Relaxed structures: amorphous Al49Zr24Sr21Hf6 oxide

A learned potential made each cell by melting and quenching, and DFT then relaxed it at 0 K.

A cell of the glass, with its volume free (Al20Hf2O62Sr8Zr10), relaxed in r2SCAN+rVV10:
102
Lattice="11.0179 0 0 0 11.0179 0 0 0 11.0179" pbc="T T T"
O 2.433 5.62 0.047
O 8.29 0.384 0.058
O 7.211 7.027 0.229
O 6.653 2.467 0.281
Al 4.164 5.758 0.344
O 3.648 1.642 0.534
O 3.108 10.033 0.567
Al 4.662 10.866 0.652
Al 1.922 1.696 0.791
Al 4.989 2.719 0.912
O 1.271 3.275 0.889
O 5.495 9.109 0.863
Al 10.839 7.088 1.071
Al 1.524 4.886 1.355
O 1.376 7.76 1.571
Zr 1.49 9.898 1.551
O 10.902 5.451 1.703
O 9.397 7.838 1.719
Zr 7.69 1.32 1.802
O 9.298 2.567 1.848
Al 9.461 4.359 1.775
Al 7.83 6.987 1.836
O 5.529 0.866 1.956
O 4.613 6.414 1.951
O 1.103 0.784 2.069
O 7.967 5.274 2.301
Al 5.175 8.09 2.274
O 4.683 3.343 2.539
O 2.315 5.379 2.822
O 8.376 10.875 3.03
O 6.775 7.814 3.053
O 3.859 8.796 3.209
O 7.005 2.606 3.535
Zr 2.122 7.403 3.588
O 1.244 9.433 3.578
Zr 4.138 5 3.675
O 9.722 4.315 3.816
Hf 4.862 1.751 3.933
Sr 9.82 8.968 3.86
Sr 10.555 1.923 4.006
O 0.264 7.034 4.13
Hf 7.596 4.391 4.181
O 3.247 0.423 4.3
O 5.726 10.871 4.336
Al 7.439 10.734 4.518
O 6.01 5.594 4.578
Al 10.182 5.82 4.603
Al 4.34 9.764 4.673
O 3.597 3.375 4.809
O 3.328 6.458 4.843
O 8.56 6.651 4.803
Al 6.85 7.561 4.902
Al 1.767 10.534 4.865
O 5.368 8.497 5.437
O 7.825 9.237 5.381
O 8.347 0.853 5.49
O 0.147 10.896 5.495
O 5.689 2.065 5.791
O 2.819 9.44 5.775
O 0.839 3.336 5.856
O 8.222 3.96 6.106
Al 2.568 3.429 6.286
O 10.426 5.746 6.336
O 6.919 7.206 6.802
Zr 7.553 2.197 6.92
Sr 4.531 6.342 6.897
Zr 8.895 6.969 7.044
Zr 9.647 10.835 6.96
O 9.793 1.925 7.074
Zr 10.395 3.819 7.1
O 4.736 10.799 7.092
Al 4.65 1.539 7.161
O 3.001 2 7.238
O 2.946 4.704 7.407
Zr 6.248 9.266 7.365
Al 3.342 9.74 7.447
O 9.571 8.751 7.491
O 7.559 0.051 7.834
O 4.397 8.473 8.007
O 5.785 2.253 8.287
O 2.014 9.883 8.516
O 8.878 5.758 8.6
O 10.341 11.01 8.81
O 8.153 2.667 8.855
O 0.095 4.155 8.948
O 6.889 8.732 9.173
Sr 2.66 3.453 9.421
Al 0.911 10.758 9.507
Zr 6.923 1.076 9.669
Al 10.129 5.393 9.792
Sr 7.032 4.637 10.02
Sr 2.322 7.858 9.959
O 5.337 0.071 10.081
O 1.341 1.265 10.197
O 4.686 6.913 10.17
Sr 9.14 9.091 10.151
O 10.793 6.922 10.339
Sr 10.085 2.193 10.374
Al 5.983 8.047 10.503
O 4.732 4.179 10.936
O 0.435 9.678 10.871
O 9.258 4.494 11.01

A cell of the glass, with its volume free (Al18Hf3O59Sr8Zr9), relaxed in r2SCAN+rVV10:
97
Lattice="10.7983 0 0 0 10.7983 0 0 0 10.7983" pbc="T T T"
Al 4.191 0.13 0.055
Sr 9.114 3.86 0.064
O 4.399 1.957 0.28
Zr 8.003 8.139 0.31
Sr 0.866 8.656 0.367
O 6.401 4.094 0.488
O 1.696 6.397 0.592
O 6.062 7.325 0.606
Al 3.435 3.582 0.707
Al 3.383 6.943 0.796
O 1.704 3.515 1.064
Al 7.82 0.847 1.413
O 4.067 5.393 1.447
O 9.626 7.883 1.604
O 4.986 10.594 1.605
Al 1.22 5.099 1.664
O 8.099 9.946 1.728
O 9.196 1.978 1.77
O 10.315 5.022 1.909
Zr 6.25 5.538 1.863
O 3.322 8.112 2.112
Sr 0.886 1.55 2.279
O 3.907 3.16 2.486
O 7.481 7.033 2.535
O 0.733 9.765 2.499
O 6.832 1.711 2.624
O 7.896 4.497 2.654
Zr 4.694 1.322 2.92
Sr 5.805 8.733 2.875
Al 8.184 2.817 3.002
Zr 9.219 6.221 3.02
Al 3.656 4.748 3.246
Zr 9.625 9.345 3.185
O 1.952 5.306 3.292
O 2.85 0.467 3.434
Hf 2.517 9.307 3.523
O 5.292 5.334 3.713
O 9.776 0.362 4.088
O 10.37 7.595 4.079
O 0.743 2.874 4.32
O 8.021 8.883 4.541
O 5.236 0.844 4.669
O 8.57 2.773 4.689
O 4.277 8.962 4.721
O 3.412 4.217 5.005
O 8.622 5.844 5.09
O 1.539 9.072 5.204
Zr 1.456 4.496 5.3
Sr 7.364 0.288 5.364
Zr 10.396 1.634 5.49
Al 0.425 7.822 5.625
Al 8.571 4.204 5.753
Zr 5.199 4.816 5.838
O 5.911 6.863 5.92
O 1.074 6.283 6.092
Hf 7.905 7.551 6.143
Sr 3.373 0.325 6.171
Al 4.969 8.364 6.228
O 10.144 3.755 6.431
O 7.01 4.028 6.505
O 1.03 0.945 6.665
O 4.891 2.75 6.691
O 9.946 8.34 6.794
O 9.119 0.875 6.875
O 6.537 9.101 6.937
O 1.732 3.895 7.402
O 3.886 8.887 7.449
O 4.188 5.27 7.456
Al 6.546 2.673 7.646
O 6.722 0.86 7.844
O 7.978 6.539 7.852
Al 0.042 3.767 8.044
Hf 3.59 3.255 8.208
Al 10.638 8.948 8.339
Al 1.038 1.02 8.442
Al 6.357 10.027 8.491
O 2.743 1.467 8.554
O 8.166 2.911 8.577
Sr 2.057 6.186 8.623
O 1.527 8.587 8.623
Zr 8.738 1.016 8.785
O 10.699 2.3 9.008
O 5.575 3.208 8.997
O 10.425 5.17 8.97
O 10.584 10.607 8.982
Al 9.201 6.404 9.071
Al 3.298 9.051 9.132
Sr 5.766 5.875 9.301
O 4.921 10.125 9.463
O 9.811 7.971 9.58
O 7.726 9.649 9.558
O 3.406 4.304 9.89
O 3.709 7.488 9.95
Al 6.005 2.58 10.544
O 8.216 6.155 10.519
O 2.657 10.176 10.507
O 7.327 1.41 10.633

A cell of the glass, with its volume free (Al20Hf2O61Sr9Zr9), relaxed in r2SCAN+rVV10:
101
Lattice="11.0541 0 0 0 11.0541 0 0 0 11.0541" pbc="T T T"
Al 9.106 8.923 0.11
Sr 6.938 0.658 0.374
O 0.281 0.859 0.471
O 3.976 0.69 0.599
O 7.165 4.392 0.581
O 4.273 5.141 0.589
O 10.43 5.787 0.649
O 11.018 8.464 0.628
Al 11.022 2.611 0.827
O 3.518 7.456 0.903
O 8.569 7.49 1.243
O 9.182 10.195 1.453
O 1.054 3.494 1.821
O 9.7 2.713 1.978
Zr 11.032 10.435 1.954
Al 3.969 6.343 2.184
Al 3.82 0.558 2.327
Sr 5.745 3.572 2.287
Zr 10.348 7.204 2.332
O 2.444 10.446 2.369
Sr 6.836 8.497 2.507
O 5.336 10.739 2.668
O 3.584 2.265 2.768
Al 2.348 3.45 2.947
O 5.539 6.358 3.016
O 7.426 1.364 3.08
O 0.597 8.802 3.098
O 3.187 5.006 3.246
Al 9.129 1.658 3.291
O 9.153 5.518 3.267
O 0.645 5.968 3.297
Zr 10.597 4.137 3.482
O 3.048 7.508 3.546
Al 2.31 9.095 3.515
O 10.384 0.399 3.55
O 9.253 7.967 3.879
Al 2.124 6.144 4.238
Zr 6.232 0.386 4.437
O 1.364 3.439 4.45
O 9.483 2.795 4.583
O 5.888 3.939 4.611
Al 5.697 5.676 4.639
O 6.758 9.533 4.817
O 4.37 0.912 4.901
Al 9.036 6.483 4.865
O 2.262 9.836 5.091
Sr 10.708 9.544 5.208
O 7.246 6.384 5.265
Sr 3.764 3.259 5.683
O 10.06 5.256 5.704
O 1.646 6.269 5.908
Al 3.287 11.003 5.881
O 4.488 5.821 5.95
O 7.065 1.213 6.144
Sr 7.747 3.795 6.218
Sr 0.011 2.015 6.284
Zr 7.204 8.274 6.289
O 9.144 7.754 6.387
O 2.434 1.288 6.71
Al 0.331 5.555 6.868
O 4.295 10.051 6.944
O 9.471 10.665 6.943
Sr 2.67 8.013 7.381
O 0.615 9.189 7.461
Al 5.112 5.833 7.588
O 5.983 7.361 7.59
O 9.07 2.447 7.665
O 0.855 4.056 7.7
Zr 8.004 0.631 7.791
O 7.649 9.285 8.018
O 5.949 4.379 8.067
Zr 9.926 8.749 8.091
O 11.05 6.671 8.216
Al 2.135 1.273 8.419
Al 4.821 10.57 8.502
O 0.485 0.979 8.678
O 6.279 0.368 8.9
O 4.153 5.96 9.074
O 3.473 0.432 9.166
Al 9.354 3.074 9.284
Al 1.297 3.901 9.396
O 8.743 4.666 9.41
O 2.594 2.689 9.491
Zr 6.522 8.318 9.497
O 4.735 9.121 9.506
O 9.266 7.571 9.84
O 2.094 7.715 9.806
O 9.865 9.992 9.818
Al 10.46 0.556 9.957
O 8.902 1.458 9.97
O 10.91 3.207 10.218
Zr 5.674 4.612 10.161
Hf 0.323 6.879 10.202
Al 3.912 1.773 10.337
O 1.703 5.313 10.319
O 6.664 6.507 10.278
O 5.375 2.657 10.542
Al 3.199 6.353 10.542
Hf 8.458 5.776 11.043
O 7.297 9.345 10.996
Sr 2.884 9.577 11.048

A cell of the glass, with its volume free (Al20Hf2O62Sr8Zr10), relaxed in r2SCAN+rVV10:
102
Lattice="10.911 0 0 0 10.911 0 0 0 10.911" pbc="T T T"
Al 5.36 0.776 0.026
O 5.747 2.488 0.048
Zr 6.099 6.056 0.005
O 8.983 1.426 0.118
O 0.345 10.608 0.407
Zr 2.399 0.47 0.528
Al 10.688 1.465 0.675
O 8.803 9.432 0.701
O 10.6 3.27 0.829
O 3.686 6.514 0.775
Hf 6.794 9.092 1.006
O 1.356 5.034 1.23
Zr 3.76 8.519 1.173
Sr 8.059 3.621 1.26
Al 3.119 4.971 1.314
O 5.681 4.654 1.353
O 5.293 10.537 1.374
O 3.716 1.623 1.51
O 7.334 7.059 1.607
Al 4.866 3.055 1.746
Zr 0.311 6.791 1.868
O 0.97 1.491 2.217
O 9.683 5.392 2.156
O 1.948 7.945 2.22
O 3.068 10.196 2.401
O 5.242 8.281 2.526
Al 9.16 9.537 2.483
O 3.665 4.128 2.738
O 9.764 7.923 2.721
Al 4.455 0.572 2.845
Zr 0.176 3.786 2.834
O 5.713 2.005 2.86
O 7.435 9.599 2.933
Al 8.499 6.487 2.989
Sr 5.342 6.012 3.498
O 9.627 10.837 3.474
O 9.498 2.918 3.632
Al 2.264 9.061 3.566
O 7.519 5.092 3.683
O 0.763 5.712 3.762
Al 6.054 9.018 3.898
Al 1.483 1.07 3.975
Sr 7.525 1.216 4.092
O 1.043 10.083 4.149
O 5.281 10.525 4.24
O 3.279 1.111 4.305
O 1.111 2.925 4.436
O 3.258 8.081 4.6
O 9.05 6.734 4.852
O 6.491 7.77 4.975
Al 10.407 10.554 5.035
Sr 3.423 3.421 5.199
Al 10.734 6.138 5.185
Al 8.224 4.851 5.29
Al 4.436 0.419 5.583
O 0.625 0.925 5.635
Hf 10.217 2.582 5.696
O 9.987 4.683 5.845
O 4.476 5.538 5.758
O 9.118 0.825 5.91
O 5.595 1.677 5.959
O 8.011 3.148 5.955
Zr 2.839 6.797 6.047
O 0.76 7.363 6.084
O 9.78 9.416 6.28
O 1.881 5.033 6.57
O 7.368 5.611 6.642
Zr 7.804 7.761 6.558
O 7.187 9.688 6.917
O 3.665 10.596 6.902
Al 6.78 2.411 7.008
Al 10.735 8.293 7.231
Al 8.544 10.732 7.234
O 0.079 2.834 7.526
Zr 5.498 5.735 7.55
O 3.73 7.251 7.713
Al 1.435 3.905 7.816
O 9.452 7.289 7.848
Sr 1.755 0.606 7.927
O 5.813 3.579 7.913
O 2.907 2.931 8.004
O 7.658 1.327 8.137
O 6.463 7.379 8.109
Sr 5.121 9.406 8.412
Sr 9.282 4.947 8.495
O 0.738 9 8.542
O 9.235 10.406 8.89
O 0.925 4.693 9.32
Zr 4.384 3.139 9.381
O 4.758 5.273 9.44
Sr 2.191 6.868 9.559
Al 8.135 0.647 9.733
O 3.939 0.978 9.861
O 7.647 5.159 10.218
Zr 10.408 9.233 10.198
O 6.686 10.688 10.257
O 1.22 1.858 10.403
O 2.864 9.526 10.604
O 5.49 8.136 10.723
Al 1.193 3.691 10.766
O 3.077 3.797 10.876
O 0.117 7.453 10.87

A cell of the glass, with its volume free (Al18Hf3O59Sr8Zr9), relaxed in r2SCAN+rVV10:
97
Lattice="10.6512 0 0 0 10.6512 0 0 0 10.6512" pbc="T T T"
Zr 6.249 1.804 0.216
O 1.798 3.387 0.162
O 8.419 1.792 0.284
O 3.201 5.478 0.457
O 6.547 10.418 0.494
Sr 4.143 9.668 0.599
Al 10.08 5.752 0.729
O 6.071 7.831 0.66
Al 8.492 3.571 0.999
Sr 5.646 5.319 1.082
O 1.875 8.906 1.121
Al 1.371 10.583 1.152
O 10.303 10.627 1.296
Hf 3.022 2.454 1.556
O 8.548 5.429 1.603
O 4.772 1.227 1.719
O 0.664 6.096 1.897
O 6.987 3.034 1.97
Al 2.31 5.515 1.987
O 8.543 8.158 1.986
O 9.784 3.028 2.136
Zr 6.82 9.246 2.104
O 2.053 0.94 2.465
Zr 9.231 1.176 2.629
O 4.393 3.451 2.712
Al 8.193 6.636 2.841
O 4.904 8.902 2.755
O 7.288 0.548 2.917
O 2.063 3.962 2.881
Sr 0.3 8.333 3.053
O 3.401 6.29 3.219
O 6.508 6.419 3.313
Hf 5.834 2.058 3.351
O 9.749 10.244 3.922
Sr 10.323 4.236 4.148
Zr 4.931 7.445 4.102
O 9.326 6.701 4.189
Zr 3.526 4.298 4.431
O 6.982 9.01 4.435
O 9.161 2.074 4.544
O 5.01 0.825 4.766
O 5.643 3.493 4.802
Sr 2.446 0.295 4.908
Al 8.484 9.812 5.003
O 1.333 8.558 5.403
Al 5.891 10.111 5.434
O 4.621 5.734 5.48
O 4.466 8.888 5.488
O 8.094 4.838 5.608
Al 6.343 4.896 5.593
O 2.92 2.929 5.721
O 1.888 5.31 5.743
O 7.613 0.306 6.058
Zr 8.521 6.795 6.1
Al 1.762 7.017 6.192
O 9.23 8.78 6.229
O 0.265 3.109 6.32
O 6.557 6.827 6.306
Hf 9.551 1.718 6.431
O 0.434 0.334 6.555
Al 0.247 9.144 6.817
Al 1.756 3.81 6.939
Sr 4.808 2.022 7.132
O 0.308 7.133 7.219
O 3.112 7.54 7.195
O 5.631 10.138 7.215
O 5.871 4.341 7.289
Al 4.11 9.15 7.3
O 3.114 10.619 7.401
Zr 4.777 6.267 7.608
O 8.551 2.897 7.895
Al 7.235 10.427 7.948
O 8.767 5.968 8.008
O 8.935 0.253 8.247
O 2.452 2.738 8.332
O 0.838 4.694 8.43
Zr 1.588 0.682 8.521
Zr 7.459 4.511 8.484
O 3.484 5.146 8.484
Al 10.411 6.065 8.491
O 0.806 9.403 8.567
O 7.434 8.86 8.803
O 6.661 1.311 8.908
O 4.63 8.28 8.876
O 6.213 6.193 9.121
Al 8.767 1.684 9.215
O 10.598 1.869 9.179
Al 6.245 7.909 9.591
Al 0.487 3.438 9.666
Sr 2.2 7.434 9.743
Al 3.158 3.994 9.761
O 10.43 6.865 10.055
Sr 9.434 9.192 10.121
O 7.134 3.861 10.306
O 2.309 0.617 10.443
O 9.772 4.281 10.406
O 4.423 2.974 10.499

A cell of the glass, with its volume free (Al20Hf2O63Sr9Zr10), relaxed in r2SCAN+rVV10:
104
Lattice="11.1636 0 0 0 11.1636 0 0 0 11.1636" pbc="T T T"
Zr 7.539 2.268 0.046
O 4.27 6.181 0.027
O 2.346 0.237 0.302
O 0.414 4.049 0.35
O 8.33 5.669 0.461
Al 2.126 3.758 0.793
O 10.79 6.714 0.814
Sr 2.066 7.514 0.804
O 8.89 9.149 0.776
O 6.081 3.858 0.892
O 5.452 9.557 0.945
Sr 10.94 1.09 0.994
Al 4.739 5.063 1.247
O 9.171 2.999 1.304
Al 7.198 5 1.628
Zr 10.116 4.976 1.555
Al 10.111 8.161 1.55
O 4.343 0.874 1.817
O 1.92 2.415 1.866
Al 2.606 0.815 1.959
O 7.026 1.5 1.961
O 3.172 4.627 1.988
O 5.906 6.029 2.175
O 0.416 8.898 2.194
O 3.251 8.925 2.547
Al 4.98 9.364 2.607
O 9.758 0.915 3.036
O 8.235 4.613 2.976
O 9.258 7.592 3.018
O 1.551 0.14 3.211
Al 5.611 1.269 3.176
Hf 8.423 2.512 3.247
Sr 8.119 10.134 3.25
O 11.062 5.269 3.254
O 6.122 8.447 3.622
Hf 1.66 9.355 3.712
O 5.505 10.732 3.684
Zr 2.721 3.482 3.805
Al 10.432 6.74 3.976
O 4.294 2.21 4.29
O 6.886 1.874 4.397
O 1.105 2.601 4.429
Sr 6.919 6.28 4.406
Zr 10.919 1.147 4.737
O 0.577 7.789 4.695
O 9.578 2.762 4.86
O 2.597 4.842 5.084
O 3.137 9.33 5.146
Zr 5.329 9.271 5.404
O 9.264 11.042 5.425
O 9.747 6.353 5.559
O 0.683 10.539 5.763
O 5.36 7.374 5.915
Al 4.469 1.775 6.047
Sr 0.143 4.206 5.983
O 4.563 0.021 6.308
Al 10.989 7.426 6.275
Sr 3.188 6.718 6.443
Sr 8.041 1.884 6.59
O 6.997 4.925 6.561
O 6.875 9.437 6.664
Al 10.176 10.246 6.65
Zr 2.61 10.671 6.711
O 10.98 1.819 6.85
O 2.827 1.898 6.804
O 10.068 8.606 7.059
O 5.497 2.561 7.237
O 0.893 6.469 7.181
Sr 8.031 7.27 7.373
O 3.002 8.999 7.63
Zr 5.946 4.586 8.09
O 3.771 4.502 8.227
O 6.96 0.545 8.254
Al 0.092 0.963 8.323
Al 6.691 10.027 8.296
O 9.949 10.972 8.264
O 1.572 11.122 8.514
O 0.782 4.194 8.602
Zr 2.692 2.782 8.665
Al 0.541 5.984 8.807
O 4.431 6.907 8.769
Al 5.75 1.642 8.886
Al 3.915 8.557 9.013
O 9.988 6.182 9.106
O 7.16 5.852 9.199
O 7.837 9.022 9.22
O 3.989 1.38 9.312
O 5.249 9.688 9.285
O 6.627 3.127 9.413
O 0.516 1.917 9.741
Al 3.452 5.651 9.698
O 1.874 6.438 9.805
Al 10.964 3.501 9.893
O 9.228 3.652 9.897
Al 8.682 5.332 9.882
Zr 9.257 10.125 10.156
Al 1.662 10.403 10.152
O 2.975 9.243 10.355
O 2.991 3.885 10.475
O 6.069 0.951 10.637
O 0.051 10.015 10.621
O 8.88 0.766 10.825
Sr 6.486 7.667 10.935
Zr 4.512 10.977 11.046
